Relaxed structures from a DFT study of SiF4 adsorbed on α-cristobalite SiO2(101) with 4.9 single silanols per nm²

They can include metastable forms and reference structures, such as a clean host or a free molecule. Learned potentials proposed many of the starting structures, and made any amorphous part.

A slab (F4H16O64Si33), relaxed in r2SCAN+rVV10 with the first 40 atoms held:
117
Lattice="12.8567 0 0 -2.0524 12.6918 0 0 0 25" pbc="T T F"
H 7.08 2.814 5
H 3.353 5.987 5
H -0.375 9.16 5
H 8.755 12.333 5
H 1.73 0.184 5.474
H 10.859 3.357 5.474
H 7.132 6.53 5.474
H 3.405 9.703 5.474
O 5.86 1.102 6.332
O 2.133 4.275 6.332
O 11.262 7.448 6.332
O 7.535 10.621 6.332
Si 6.589 2.542 6.355
Si 2.862 5.715 6.355
Si -0.866 8.888 6.355
Si 8.264 12.061 6.355
Si 2.254 0.294 6.843
O 9.267 0.518 6.773
Si 11.383 3.467 6.843
O 5.539 3.691 6.773
Si 7.656 6.64 6.843
O 1.812 6.864 6.773
Si 3.929 9.813 6.843
O 10.941 10.037 6.773
O 0 2.816 6.898
O 9.129 5.989 6.898
O 5.402 9.162 6.898
O 1.675 12.335 6.898
Si 5.232 0.017 7.345
O 2.383 1.84 7.29
Si 1.505 3.19 7.345
O 11.512 5.013 7.29
Si 10.634 6.363 7.345
O 7.785 8.186 7.29
Si 6.907 9.536 7.345
O 4.058 11.358 7.29
O 7.806 2.577 7.414
O 4.078 5.75 7.414
O 0.351 8.923 7.414
O 9.48 12.096 7.414
Si 9.105 1.718 7.851
O 10.407 2.673 7.864
Si 5.378 4.892 7.853
O 6.679 5.847 7.863
Si 1.652 8.065 7.852
O 2.953 9.022 7.863
Si 10.78 11.237 7.852
O -0.776 12.194 7.863
O 5.251 0.663 8.822
O 1.518 3.832 8.826
O 10.651 7.007 8.823
O 6.925 10.181 8.823
O 8.909 1.132 9.344
O 10.593 10.65 9.345
O 5.184 4.319 9.352
O 1.469 7.493 9.352
O 9.167 5.378 10.247
O 1.726 11.719 10.246
Si 4.575 0.437 10.264
O 0.057 2.204 10.276
Si 0.848 3.617 10.273
Si 9.969 6.784 10.264
O 5.459 8.541 10.252
Si 6.251 9.954 10.266
O 3.567 1.655 10.592
O -0.157 4.837 10.601
O 8.963 8.004 10.588
O 5.242 11.172 10.593
Si 9.385 1.371 10.874
Si 5.657 4.54 10.887
Si 1.938 7.723 10.886
Si 11.064 10.875 10.879
O 10.854 0.76 11.127
O 7.125 3.926 11.138
O -0.321 10.271 11.14
O 9.508 2.943 11.205
O 5.779 6.109 11.246
O 3.404 7.109 11.153
O 2.063 9.293 11.241
O -1.672 12.448 11.219
O 5.735 0.455 11.394
Si 12.401 1.125 11.373
O 2.01 3.637 11.399
Si 8.671 4.311 11.371
O 11.127 6.803 11.394
Si 4.953 7.488 11.384
O 7.41 9.981 11.395
Si 1.223 10.663 11.377
Si 3.331 2.77 11.746
Si -0.397 5.959 11.748
Si 8.733 9.118 11.746
Si 5.011 12.291 11.744
O 8.332 0.6 11.836
O 4.601 3.766 11.84
O 0.872 6.958 11.834
O 10.01 10.106 11.834
O 8.904 4.965 12.843
O 1.448 11.334 12.845
O -0.24 1.738 12.872
O 5.189 8.156 12.851
H 0.669 1.718 13.203
O 2.971 2.043 13.158
H 9.787 4.849 13.218
O -0.742 5.255 13.175
H 6.096 8.114 13.186
O 8.379 8.392 13.159
H 2.349 11.283 13.192
O 4.673 11.575 13.167
H 3.392 1.199 13.352
H -0.221 4.494 13.446
H 8.807 7.552 13.354
H 5.089 10.727 13.357
F 8.76 12.29 13.859
F 10.004 2.045 14.03
Si 10.526 0.799 14.815
F 11.801 1.168 15.635
F 9.41 0.36 15.817

A slab (F4H16O64Si33), relaxed in r2SCAN+rVV10 with the first 40 atoms held:
117
Lattice="12.8567 0 0 -2.0524 12.6918 0 0 0 25" pbc="T T F"
H 7.08 2.814 5
H 3.353 5.987 5
H -0.375 9.16 5
H 8.755 12.333 5
H 1.73 0.184 5.474
H 10.859 3.357 5.474
H 7.132 6.53 5.474
H 3.405 9.703 5.474
O 5.86 1.102 6.332
O 2.133 4.275 6.332
O 11.262 7.448 6.332
O 7.535 10.621 6.332
Si 6.589 2.542 6.355
Si 2.862 5.715 6.355
Si -0.866 8.888 6.355
Si 8.264 12.061 6.355
Si 2.254 0.294 6.843
O 9.267 0.518 6.773
Si 11.383 3.467 6.843
O 5.539 3.691 6.773
Si 7.656 6.64 6.843
O 1.812 6.864 6.773
Si 3.929 9.813 6.843
O 10.941 10.037 6.773
O 0 2.816 6.898
O 9.129 5.989 6.898
O 5.402 9.162 6.898
O 1.675 12.335 6.898
Si 5.232 0.017 7.345
O 2.383 1.84 7.29
Si 1.505 3.19 7.345
O 11.512 5.013 7.29
Si 10.634 6.363 7.345
O 7.785 8.186 7.29
Si 6.907 9.536 7.345
O 4.058 11.358 7.29
O 7.806 2.577 7.414
O 4.078 5.75 7.414
O 0.351 8.923 7.414
O 9.48 12.096 7.414
Si 9.108 1.721 7.849
O 10.408 2.678 7.862
Si 5.378 4.89 7.851
O 6.678 5.849 7.863
Si 1.651 8.064 7.855
O 2.952 9.021 7.863
Si 10.777 11.238 7.851
O -0.775 12.19 7.864
O 5.255 0.643 8.832
O 1.527 3.835 8.823
O 10.661 7.015 8.819
O 6.904 10.174 8.829
O 8.935 1.149 9.349
O 5.192 4.291 9.339
O 10.548 10.668 9.345
O 1.477 7.489 9.356
O 0.082 2.176 10.248
O 9.164 5.38 10.219
Si 4.576 0.426 10.276
Si 0.857 3.598 10.266
Si 9.971 6.783 10.252
O 5.428 8.57 10.294
Si 6.237 9.975 10.282
O 1.699 11.724 10.262
O 3.579 1.659 10.584
O -0.163 4.808 10.594
O 8.964 8.002 10.575
O 5.256 11.208 10.623
Si 9.41 1.396 10.877
Si 5.664 4.531 10.871
Si 1.925 7.713 10.899
Si 11.044 10.87 10.873
O 7.135 3.927 11.14
O -0.347 10.234 11.061
O 10.871 0.774 11.153
O 9.537 2.969 11.221
O 5.78 6.109 11.183
O 3.391 7.106 11.191
O 2.034 9.283 11.259
O -1.673 12.434 11.253
O 5.722 0.439 11.417
Si 12.424 1.131 11.384
O 2.016 3.628 11.396
Si 8.679 4.328 11.36
O 11.124 6.785 11.388
Si 4.946 7.473 11.389
O 7.411 9.981 11.399
Si 1.182 10.648 11.363
Si 3.343 2.768 11.742
Si -0.406 5.928 11.741
Si 8.727 9.106 11.738
O 8.338 0.655 11.829
O 4.608 3.772 11.834
O 0.858 6.934 11.836
O 10 10.097 11.842
Si 5.028 12.331 11.776
O -0.19 1.802 12.849
O 8.911 5.011 12.822
O 1.355 11.33 12.831
O 5.221 8.053 12.888
H 6.155 8.128 13.136
O 8.36 8.36 13.141
H 0.718 1.76 13.181
O 2.997 2.033 13.154
H 9.815 4.963 13.163
O -0.759 5.206 13.157
O 4.764 11.67 13.231
H 3.429 1.191 13.336
H -0.355 4.35 13.338
H 8.739 7.488 13.299
H 1.983 10.898 13.419
H 5.472 11.177 13.654
F 2.969 9.23 14.164
F 5.347 9.527 15.16
Si 3.961 8.809 15.3
F 4.115 7.264 15.388
F 3.334 9.308 16.643

A slab (F4H16O64Si33), relaxed in r2SCAN+rVV10 with the first 40 atoms held:
117
Lattice="12.8567 0 0 -2.0524 12.6918 0 0 0 25" pbc="T T F"
H 7.08 2.814 5
H 3.353 5.987 5
H -0.375 9.16 5
H 8.755 12.333 5
H 1.73 0.184 5.474
H 10.859 3.357 5.474
H 7.132 6.53 5.474
H 3.405 9.703 5.474
O 5.86 1.102 6.332
O 2.133 4.275 6.332
O 11.262 7.448 6.332
O 7.535 10.621 6.332
Si 6.589 2.542 6.355
Si 2.862 5.715 6.355
Si -0.866 8.888 6.355
Si 8.264 12.061 6.355
Si 2.254 0.294 6.843
O 9.267 0.518 6.773
Si 11.383 3.467 6.843
O 5.539 3.691 6.773
Si 7.656 6.64 6.843
O 1.812 6.864 6.773
Si 3.929 9.813 6.843
O 10.941 10.037 6.773
O 0 2.816 6.898
O 9.129 5.989 6.898
O 5.402 9.162 6.898
O 1.675 12.335 6.898
Si 5.232 0.017 7.345
O 2.383 1.84 7.29
Si 1.505 3.19 7.345
O 11.512 5.013 7.29
Si 10.634 6.363 7.345
O 7.785 8.186 7.29
Si 6.907 9.536 7.345
O 4.058 11.358 7.29
O 7.806 2.577 7.414
O 4.078 5.75 7.414
O 0.351 8.923 7.414
O 9.48 12.096 7.414
Si 9.106 1.719 7.852
O 10.407 2.676 7.863
Si 5.378 4.891 7.852
O 6.679 5.849 7.863
Si 1.65 8.064 7.851
O 2.953 9.019 7.864
Si 10.78 11.238 7.853
O -0.775 12.193 7.863
O 5.249 0.661 8.823
O 1.523 3.835 8.823
O 10.652 7.009 8.823
O 6.92 10.178 8.825
O 5.19 4.306 9.346
O 1.455 7.479 9.345
O 8.923 1.147 9.352
O 10.587 10.666 9.353
O 9.178 5.374 10.248
O 1.711 11.725 10.246
Si 4.566 0.439 10.263
O 0.055 2.197 10.252
Si 0.848 3.609 10.265
Si 9.976 6.783 10.265
O 5.458 8.55 10.274
Si 6.249 9.963 10.272
O 3.56 1.659 10.586
O -0.16 4.828 10.591
O 8.969 8.003 10.592
O 5.243 11.182 10.599
Si 9.39 1.377 10.887
Si 5.66 4.531 10.881
Si 1.928 7.719 10.876
Si 11.058 10.889 10.888
O 7.131 3.927 11.143
O 3.398 7.109 11.131
O -0.332 10.275 11.142
O 10.857 0.765 11.155
O 9.514 2.947 11.242
O 5.779 6.104 11.223
O 2.051 9.291 11.207
O -1.677 12.458 11.248
O 5.724 0.457 11.394
Si 12.405 1.145 11.385
O 2.006 3.635 11.396
Si 8.675 4.318 11.378
O 11.136 6.801 11.394
Si 4.945 7.473 11.375
O 7.41 9.984 11.399
Si 1.215 10.66 11.372
Si 3.329 2.772 11.745
Si -0.393 5.945 11.744
Si 8.732 9.117 11.746
Si 5.004 12.304 11.748
O 8.325 0.611 11.834
O 4.605 3.76 11.834
O 0.875 6.947 11.837
O 10.001 10.114 11.84
O 8.902 4.989 12.846
O 1.45 11.317 12.843
O -0.214 1.815 12.851
O 5.164 8.093 12.87
H 0.692 1.773 13.186
O 2.976 2.042 13.157
H 9.802 4.937 13.194
O -0.73 5.226 13.165
H 6.073 8.065 13.203
O 8.371 8.391 13.159
H 2.333 11.204 13.217
O 4.657 11.598 13.173
H 3.394 1.195 13.344
H -0.323 4.373 13.348
H 8.796 7.55 13.356
H 5.168 10.828 13.439
F 3.372 5.954 13.876
F 2.552 8.398 14.033
Si 3.084 7.16 14.824
F 4.362 7.543 15.634
F 1.978 6.723 15.837

A slab (F4H16O64Si33), relaxed in r2SCAN+rVV10 with the first 40 atoms held:
117
Lattice="12.8567 0 0 -2.0524 12.6918 0 0 0 25" pbc="T T F"
H 7.08 2.814 5
H 3.353 5.987 5
H -0.375 9.16 5
H 8.755 12.333 5
H 1.73 0.184 5.474
H 10.859 3.357 5.474
H 7.132 6.53 5.474
H 3.405 9.703 5.474
O 5.86 1.102 6.332
O 2.133 4.275 6.332
O 11.262 7.448 6.332
O 7.535 10.621 6.332
Si 6.589 2.542 6.355
Si 2.862 5.715 6.355
Si -0.866 8.888 6.355
Si 8.264 12.061 6.355
Si 2.254 0.294 6.843
O 9.267 0.518 6.773
Si 11.383 3.467 6.843
O 5.539 3.691 6.773
Si 7.656 6.64 6.843
O 1.812 6.864 6.773
Si 3.929 9.813 6.843
O 10.941 10.037 6.773
O 0 2.816 6.898
O 9.129 5.989 6.898
O 5.402 9.162 6.898
O 1.675 12.335 6.898
Si 5.232 0.017 7.345
O 2.383 1.84 7.29
Si 1.505 3.19 7.345
O 11.512 5.013 7.29
Si 10.634 6.363 7.345
O 7.785 8.186 7.29
Si 6.907 9.536 7.345
O 4.058 11.358 7.29
O 7.806 2.577 7.414
O 4.078 5.75 7.414
O 0.351 8.923 7.414
O 9.48 12.096 7.414
Si 10.775 11.237 7.849
Si 9.107 1.719 7.853
O 10.408 2.676 7.863
Si 5.379 4.894 7.853
O 6.681 5.848 7.863
Si 1.65 8.065 7.853
O 2.953 9.021 7.864
O -0.774 12.188 7.865
O 5.239 0.624 8.843
O 1.53 3.827 8.825
O 10.665 7.01 8.82
O 6.938 10.185 8.819
O 10.534 10.658 9.336
O 8.93 1.148 9.353
O 5.198 4.335 9.359
O 1.459 7.496 9.354
O 0.109 2.137 10.245
O 9.219 5.331 10.221
O 5.467 8.521 10.211
Si 4.595 0.41 10.307
Si 0.868 3.567 10.269
Si 9.995 6.752 10.258
Si 6.264 9.932 10.255
O 1.711 11.711 10.32
O 3.615 1.65 10.64
O -0.166 4.764 10.603
O 8.966 7.947 10.595
O 5.25 11.139 10.595
Si 9.413 1.36 10.886
Si 5.681 4.556 10.89
Si 1.931 7.69 10.89
Si 11.045 10.834 10.861
O -0.346 10.184 11.014
O 10.884 0.748 11.132
O 7.149 3.939 11.137
O 3.411 7.095 11.124
O 9.526 2.925 11.266
O 5.8 6.123 11.267
O 2.033 9.251 11.301
O -1.665 12.393 11.258
O 5.771 0.409 11.418
Si 12.437 1.094 11.378
O 2.027 3.609 11.395
Si 8.699 4.305 11.371
O 11.155 6.769 11.385
Si 4.953 7.493 11.36
O 7.42 9.935 11.385
Si 1.167 10.614 11.38
Si -0.388 5.895 11.743
Si 8.734 9.065 11.746
O 8.357 0.583 11.831
Si 3.365 2.783 11.773
O 4.628 3.789 11.847
O 0.891 6.882 11.831
O 10.01 10.056 11.833
Si 5.054 12.255 11.756
O -0.185 1.767 12.844
O 8.929 5.006 12.826
O 5.16 8.216 12.811
O 1.294 11.278 12.856
H 0.715 1.708 13.193
O 3.017 2.114 13.21
H 9.833 4.956 13.17
O -0.748 5.185 13.164
H 6.058 8.175 13.169
O 8.379 8.336 13.157
H 4.944 10.543 13.185
O 4.864 11.506 13.191
H 8.72 7.444 13.295
H -0.346 4.33 13.352
H 3.654 1.5 13.591
H 1.637 10.733 13.569
F 5.281 0.667 14.48
F 3.018 10.863 15.145
Si 3.575 12.271 15.555
F 5.09 12.229 15.894
F 2.807 12.683 16.854
